Relaxed structures from a DFT study of SiClI3 adsorbed on Si-terminated MnP-type RhSi(011) (axes b < a < c)

They can include metastable forms and reference structures, such as a clean host or a free molecule. Learned potentials proposed many of the starting structures, and made any amorphous part.

A slab (ClI3Rh48Si49), relaxed in rev-vdW-DF2 with the first 48 atoms held:
101
Lattice="13.2151 0 0 -5.5688 11.9845 0 0 0 25" pbc="T T F"
Si 12.645 1.027 6
Si 5.431 1.414 6
Si 7.949 4.023 6
Si 0.735 4.41 6
Si 3.253 7.019 6
Si 9.255 7.406 6
Si -1.443 10.016 6
Si 4.559 10.403 6
Rh 10.353 0.718 6.726
Rh 1.421 2.201 6.726
Rh 5.657 3.714 6.726
Rh 9.94 5.197 6.726
Rh 0.961 6.71 6.726
Rh 5.244 8.194 6.726
Rh -3.735 9.707 6.726
Rh 0.548 11.19 6.726
Rh 3.475 0.243 6.992
Rh 7.711 1.756 6.992
Rh -1.221 3.239 6.992
Rh 3.015 4.752 6.992
Rh 7.298 6.235 6.992
Rh -1.681 7.748 6.992
Rh 2.602 9.231 6.992
Rh 6.838 10.744 6.992
Si 3.701 2.543 7.718
Si 9.702 2.93 7.718
Si -0.995 5.539 7.718
Si 5.006 5.926 7.718
Si 7.524 8.535 7.718
Si 0.31 8.922 7.718
Si 2.828 11.531 7.718
Si -4.386 11.918 7.718
Si 0.161 2.173 8.795
Si 6.162 2.559 8.795
Si 8.68 5.169 8.795
Si 1.466 5.556 8.795
Si 3.984 8.165 8.795
Si -3.23 8.552 8.795
Si -0.712 11.161 8.795
Si 5.289 11.548 8.795
Rh 6.848 0.35 9.521
Rh 11.084 1.863 9.521
Rh 2.152 3.346 9.521
Rh 6.388 4.859 9.521
Rh -2.544 6.343 9.521
Rh 1.692 7.856 9.521
Rh 5.975 9.339 9.521
Rh -3.004 10.852 9.521
Rh 4.222 1.394 9.728
Rh 8.443 2.918 9.731
Rh -0.476 4.392 9.736
Rh 3.748 5.917 9.722
Rh 8.036 7.388 9.736
Rh -0.946 8.907 9.734
Rh 3.349 10.386 9.727
Rh 7.57 11.91 9.738
Si 9.127 0.71 10.487
Si 1.931 1.082 10.482
Si 4.441 3.705 10.467
Si 10.444 4.081 10.489
Si -0.257 6.68 10.518
Si 5.728 7.08 10.529
Si 8.252 9.696 10.484
Si 1.054 10.079 10.479
Si 0.925 3.48 11.642
Si 2.325 6.801 11.629
Si 5.63 0.481 11.66
Si 11.714 0.813 11.667
Si 7.019 3.811 11.664
Si 9.433 6.466 11.655
Si 4.762 9.467 11.651
Si -2.372 9.793 11.658
Rh 3.035 4.588 12.223
Rh 3.326 0.181 12.266
Rh 7.722 1.6 12.276
Rh -1.365 3.188 12.282
Rh 7.135 6.181 12.287
Rh -1.673 7.577 12.27
Rh 2.46 9.187 12.264
Rh 6.849 10.583 12.281
Rh 0.726 1.188 12.506
Rh 5.026 2.652 12.49
Rh 9.242 4.175 12.516
Rh 8.853 8.645 12.506
Rh -0.148 10.179 12.508
Rh 4.155 11.645 12.509
Rh 0.356 5.651 12.612
Rh 4.527 7.184 12.624
Si 2.731 2.354 13.024
Si 0.534 7.983 13.01
Si -4.136 10.954 13.041
Si 9.95 1.966 13.057
Si 5.255 4.949 13.074
Si -1.991 5.365 13.05
Si 6.567 8.354 13.056
Si 1.848 11.359 13.054
I 3.312 7.749 15.22
I 0.92 4.563 15.422
I 4.968 4.169 16.29
Si 2.941 5.606 16.504
Cl 2.542 5.908 18.508

A slab (ClI3Rh48Si49), relaxed in rev-vdW-DF2 with the first 48 atoms held:
101
Lattice="13.2151 0 0 -5.5688 11.9845 0 0 0 25" pbc="T T F"
Si 12.645 1.027 6
Si 5.431 1.414 6
Si 7.949 4.023 6
Si 0.735 4.41 6
Si 3.253 7.019 6
Si 9.255 7.406 6
Si -1.443 10.016 6
Si 4.559 10.403 6
Rh 10.353 0.718 6.726
Rh 1.421 2.201 6.726
Rh 5.657 3.714 6.726
Rh 9.94 5.197 6.726
Rh 0.961 6.71 6.726
Rh 5.244 8.194 6.726
Rh -3.735 9.707 6.726
Rh 0.548 11.19 6.726
Rh 3.475 0.243 6.992
Rh 7.711 1.756 6.992
Rh -1.221 3.239 6.992
Rh 3.015 4.752 6.992
Rh 7.298 6.235 6.992
Rh -1.681 7.748 6.992
Rh 2.602 9.231 6.992
Rh 6.838 10.744 6.992
Si 3.701 2.543 7.718
Si 9.702 2.93 7.718
Si -0.995 5.539 7.718
Si 5.006 5.926 7.718
Si 7.524 8.535 7.718
Si 0.31 8.922 7.718
Si 2.828 11.531 7.718
Si -4.386 11.918 7.718
Si 0.161 2.173 8.795
Si 6.162 2.559 8.795
Si 8.68 5.169 8.795
Si 1.466 5.556 8.795
Si 3.984 8.165 8.795
Si -3.23 8.552 8.795
Si -0.712 11.161 8.795
Si 5.289 11.548 8.795
Rh 6.848 0.35 9.521
Rh 11.084 1.863 9.521
Rh 2.152 3.346 9.521
Rh 6.388 4.859 9.521
Rh -2.544 6.343 9.521
Rh 1.692 7.856 9.521
Rh 5.975 9.339 9.521
Rh -3.004 10.852 9.521
Rh 4.222 1.394 9.728
Rh 8.443 2.918 9.731
Rh -0.476 4.392 9.737
Rh 3.748 5.917 9.722
Rh 8.036 7.388 9.736
Rh -0.946 8.907 9.733
Rh 3.35 10.385 9.728
Rh 7.57 11.91 9.738
Si 9.127 0.71 10.487
Si 1.931 1.082 10.482
Si 4.441 3.704 10.466
Si 10.444 4.081 10.489
Si -0.257 6.68 10.518
Si 5.728 7.08 10.53
Si 8.252 9.696 10.484
Si 1.055 10.079 10.479
Si 0.925 3.479 11.642
Si 2.325 6.801 11.629
Si 5.63 0.48 11.66
Si 11.714 0.813 11.667
Si 7.018 3.811 11.664
Si 9.432 6.465 11.655
Si 4.762 9.467 11.652
Si -2.372 9.792 11.658
Rh 3.035 4.588 12.221
Rh 3.326 0.181 12.266
Rh 7.721 1.6 12.276
Rh -1.366 3.187 12.282
Rh 7.135 6.18 12.287
Rh -1.673 7.577 12.269
Rh 2.46 9.187 12.265
Rh 6.849 10.583 12.28
Rh 0.725 1.188 12.506
Rh 5.026 2.652 12.49
Rh 9.242 4.175 12.517
Rh 8.853 8.644 12.506
Rh -0.149 10.178 12.509
Rh 4.155 11.645 12.509
Rh 0.356 5.651 12.611
Rh 4.526 7.184 12.625
Si 2.731 2.354 13.024
Si -1.992 5.365 13.05
Si 0.534 7.983 13.009
Si -4.136 10.954 13.041
Si 9.95 1.966 13.057
Si 5.254 4.949 13.075
Si 6.567 8.354 13.056
Si 1.848 11.359 13.054
I 3.308 7.756 15.215
I 0.926 4.564 15.417
I 4.976 4.181 16.289
Si 2.944 5.612 16.504
Cl 2.539 5.911 18.508

A slab (ClI3Rh48Si49), relaxed in rev-vdW-DF2 with the first 48 atoms held:
101
Lattice="13.2151 0 0 -5.5688 11.9845 0 0 0 25" pbc="T T F"
Si 12.645 1.027 6
Si 5.431 1.414 6
Si 7.949 4.023 6
Si 0.735 4.41 6
Si 3.253 7.019 6
Si 9.255 7.406 6
Si -1.443 10.016 6
Si 4.559 10.403 6
Rh 10.353 0.718 6.726
Rh 1.421 2.201 6.726
Rh 5.657 3.714 6.726
Rh 9.94 5.197 6.726
Rh 0.961 6.71 6.726
Rh 5.244 8.194 6.726
Rh -3.735 9.707 6.726
Rh 0.548 11.19 6.726
Rh 3.475 0.243 6.992
Rh 7.711 1.756 6.992
Rh -1.221 3.239 6.992
Rh 3.015 4.752 6.992
Rh 7.298 6.235 6.992
Rh -1.681 7.748 6.992
Rh 2.602 9.231 6.992
Rh 6.838 10.744 6.992
Si 3.701 2.543 7.718
Si 9.702 2.93 7.718
Si -0.995 5.539 7.718
Si 5.006 5.926 7.718
Si 7.524 8.535 7.718
Si 0.31 8.922 7.718
Si 2.828 11.531 7.718
Si -4.386 11.918 7.718
Si 0.161 2.173 8.795
Si 6.162 2.559 8.795
Si 8.68 5.169 8.795
Si 1.466 5.556 8.795
Si 3.984 8.165 8.795
Si -3.23 8.552 8.795
Si -0.712 11.161 8.795
Si 5.289 11.548 8.795
Rh 6.848 0.35 9.521
Rh 11.084 1.863 9.521
Rh 2.152 3.346 9.521
Rh 6.388 4.859 9.521
Rh -2.544 6.343 9.521
Rh 1.692 7.856 9.521
Rh 5.975 9.339 9.521
Rh -3.004 10.852 9.521
Rh 4.223 1.397 9.733
Rh 8.438 2.923 9.73
Rh -0.469 4.396 9.739
Rh 3.753 5.926 9.747
Rh 8.044 7.389 9.719
Rh -0.951 8.913 9.727
Rh 7.57 11.91 9.729
Rh 3.349 10.381 9.758
Si 9.12 0.72 10.474
Si 1.93 1.083 10.489
Si 4.429 3.709 10.49
Si 10.447 4.079 10.481
Si -0.289 6.705 10.473
Si 5.741 7.089 10.496
Si 8.245 9.699 10.477
Si 1.046 10.075 10.484
Si 2.294 6.75 11.601
Si 5.612 0.465 11.661
Si 11.72 0.795 11.667
Si 0.932 3.452 11.668
Si 6.975 3.814 11.682
Si 9.418 6.451 11.653
Si 4.797 9.446 11.663
Si -2.376 9.788 11.67
Rh 7.109 6.185 12.206
Rh 3.322 0.166 12.27
Rh 7.706 1.591 12.256
Rh -1.38 3.173 12.265
Rh 3.022 4.561 12.261
Rh -1.7 7.566 12.265
Rh 2.482 9.13 12.27
Rh 6.845 10.567 12.256
Rh 0.726 1.171 12.509
Rh 5.017 2.636 12.486
Rh 9.22 4.164 12.495
Rh 0.315 5.637 12.479
Rh 8.835 8.624 12.474
Rh -0.135 10.141 12.512
Rh 4.139 11.626 12.477
Rh 4.506 7.158 12.582
Si 9.939 1.95 13.023
Si -2.002 5.341 13.044
Si -4.155 10.93 13.05
Si 1.83 11.359 13.045
Si 2.719 2.35 13.078
Si 0.514 7.928 13.06
Si 5.254 4.955 13.195
Si 6.564 8.318 13.197
I 2.99 8.001 14.792
I 5.796 4.452 15.765
I 6.971 8.434 15.867
Si 5.173 6.778 17.114
Cl 6.354 6.379 18.829

A slab (ClI3Rh48Si49), relaxed in rev-vdW-DF2 with the first 48 atoms held:
101
Lattice="13.2151 0 0 -5.5688 11.9845 0 0 0 25" pbc="T T F"
Si 12.645 1.027 6
Si 5.431 1.414 6
Si 7.949 4.023 6
Si 0.735 4.41 6
Si 3.253 7.019 6
Si 9.255 7.406 6
Si -1.443 10.016 6
Si 4.559 10.403 6
Rh 10.353 0.718 6.726
Rh 1.421 2.201 6.726
Rh 5.657 3.714 6.726
Rh 9.94 5.197 6.726
Rh 0.961 6.71 6.726
Rh 5.244 8.194 6.726
Rh -3.735 9.707 6.726
Rh 0.548 11.19 6.726
Rh 3.475 0.243 6.992
Rh 7.711 1.756 6.992
Rh -1.221 3.239 6.992
Rh 3.015 4.752 6.992
Rh 7.298 6.235 6.992
Rh -1.681 7.748 6.992
Rh 2.602 9.231 6.992
Rh 6.838 10.744 6.992
Si 3.701 2.543 7.718
Si 9.702 2.93 7.718
Si -0.995 5.539 7.718
Si 5.006 5.926 7.718
Si 7.524 8.535 7.718
Si 0.31 8.922 7.718
Si 2.828 11.531 7.718
Si -4.386 11.918 7.718
Si 0.161 2.173 8.795
Si 6.162 2.559 8.795
Si 8.68 5.169 8.795
Si 1.466 5.556 8.795
Si 3.984 8.165 8.795
Si -3.23 8.552 8.795
Si -0.712 11.161 8.795
Si 5.289 11.548 8.795
Rh 6.848 0.35 9.521
Rh 11.084 1.863 9.521
Rh 2.152 3.346 9.521
Rh 6.388 4.859 9.521
Rh -2.544 6.343 9.521
Rh 1.692 7.856 9.521
Rh 5.975 9.339 9.521
Rh -3.004 10.852 9.521
Rh 4.221 1.396 9.732
Rh 8.446 2.911 9.736
Rh -0.472 4.394 9.738
Rh 3.747 5.913 9.736
Rh 8.04 7.39 9.733
Rh -0.951 8.91 9.728
Rh 3.351 10.386 9.722
Rh 7.571 11.908 9.727
Si 9.139 0.688 10.53
Si 1.93 1.086 10.488
Si 4.432 3.701 10.489
Si 10.448 4.079 10.484
Si -0.268 6.701 10.482
Si 5.73 7.076 10.518
Si 8.26 9.698 10.479
Si 1.052 10.082 10.467
Si 2.329 6.799 11.642
Si 4.752 9.469 11.629
Si 5.631 0.481 11.664
Si 11.711 0.818 11.651
Si 0.934 3.475 11.667
Si 7.021 3.788 11.655
Si 9.444 6.469 11.658
Si -2.373 9.802 11.66
Rh 2.446 9.18 12.223
Rh 3.329 0.187 12.276
Rh 7.731 1.585 12.288
Rh -1.371 3.18 12.281
Rh 3.03 4.599 12.282
Rh 7.14 6.17 12.269
Rh -1.674 7.587 12.266
Rh 6.859 10.597 12.263
Rh 0.727 1.186 12.51
Rh 5.024 2.651 12.516
Rh 9.241 4.181 12.506
Rh 0.336 5.653 12.506
Rh 8.857 8.649 12.508
Rh -0.149 10.17 12.491
Rh 4.538 7.199 12.613
Rh 4.171 11.626 12.624
Si -1.975 5.36 13.041
Si 0.548 7.963 13.025
Si 6.579 8.343 13.01
Si 9.942 1.986 13.056
Si 2.723 2.362 13.057
Si 5.269 4.949 13.05
Si -4.129 10.956 13.054
Si 1.837 11.345 13.075
I 5.2 10.758 15.219
I 3.32 7.244 15.417
I 1.259 10.747 16.302
Si 3.417 9.514 16.505
Cl 3.872 9.273 18.506

A slab (ClI3Rh48Si49), relaxed in rev-vdW-DF2 with the first 48 atoms held:
101
Lattice="13.2151 0 0 -5.5688 11.9845 0 0 0 25" pbc="T T F"
Si 12.645 1.027 6
Si 5.431 1.414 6
Si 7.949 4.023 6
Si 0.735 4.41 6
Si 3.253 7.019 6
Si 9.255 7.406 6
Si -1.443 10.016 6
Si 4.559 10.403 6
Rh 10.353 0.718 6.726
Rh 1.421 2.201 6.726
Rh 5.657 3.714 6.726
Rh 9.94 5.197 6.726
Rh 0.961 6.71 6.726
Rh 5.244 8.194 6.726
Rh -3.735 9.707 6.726
Rh 0.548 11.19 6.726
Rh 3.475 0.243 6.992
Rh 7.711 1.756 6.992
Rh -1.221 3.239 6.992
Rh 3.015 4.752 6.992
Rh 7.298 6.235 6.992
Rh -1.681 7.748 6.992
Rh 2.602 9.231 6.992
Rh 6.838 10.744 6.992
Si 3.701 2.543 7.718
Si 9.702 2.93 7.718
Si -0.995 5.539 7.718
Si 5.006 5.926 7.718
Si 7.524 8.535 7.718
Si 0.31 8.922 7.718
Si 2.828 11.531 7.718
Si -4.386 11.918 7.718
Si 0.161 2.173 8.795
Si 6.162 2.559 8.795
Si 8.68 5.169 8.795
Si 1.466 5.556 8.795
Si 3.984 8.165 8.795
Si -3.23 8.552 8.795
Si -0.712 11.161 8.795
Si 5.289 11.548 8.795
Rh 6.848 0.35 9.521
Rh 11.084 1.863 9.521
Rh 2.152 3.346 9.521
Rh 6.388 4.859 9.521
Rh -2.544 6.343 9.521
Rh 1.692 7.856 9.521
Rh 5.975 9.339 9.521
Rh -3.004 10.852 9.521
Rh 4.221 1.396 9.734
Rh 8.444 2.921 9.729
Rh -0.471 4.393 9.733
Rh 3.746 5.917 9.731
Rh 8.047 7.388 9.732
Rh -0.95 8.913 9.729
Rh 3.35 10.383 9.731
Rh 7.572 11.911 9.738
Si 9.125 0.707 10.477
Si 1.927 1.084 10.497
Si 4.43 3.707 10.481
Si 10.453 4.079 10.481
Si -0.269 6.706 10.48
Si 5.755 7.076 10.486
Si 8.254 9.695 10.487
Si 1.056 10.073 10.486
Si 5.616 0.466 11.665
Si 11.708 0.803 11.657
Si 0.926 3.466 11.651
Si 7.016 3.803 11.661
Si 9.453 6.468 11.674
Si 2.322 6.801 11.666
Si 4.75 9.46 11.663
Si -2.377 9.792 11.664
Rh 7.711 1.584 12.247
Rh 3.318 0.178 12.279
Rh -1.383 3.172 12.27
Rh 3.024 4.588 12.267
Rh 7.149 6.171 12.272
Rh -1.672 7.584 12.264
Rh 2.448 9.168 12.268
Rh 6.842 10.578 12.27
Rh 0.717 1.176 12.544
Rh 5.029 2.65 12.501
Rh 9.24 4.171 12.493
Rh 0.328 5.641 12.488
Rh 4.549 7.171 12.508
Rh 8.846 8.642 12.514
Rh -0.152 10.165 12.508
Rh 4.148 11.635 12.499
Si 9.925 1.959 13.05
Si 2.738 2.359 13.033
Si 5.251 4.957 13.045
Si -1.974 5.352 13.073
Si 0.55 7.947 13.05
Si 6.544 8.347 13.052
Si -4.144 10.941 13.054
Si 1.842 11.345 13.053
I 0.204 2.246 15.494
I -2.073 5.573 16.191
I 9.493 1.902 16.283
Si 11.54 3.187 16.818
Cl -1.326 3.12 18.846
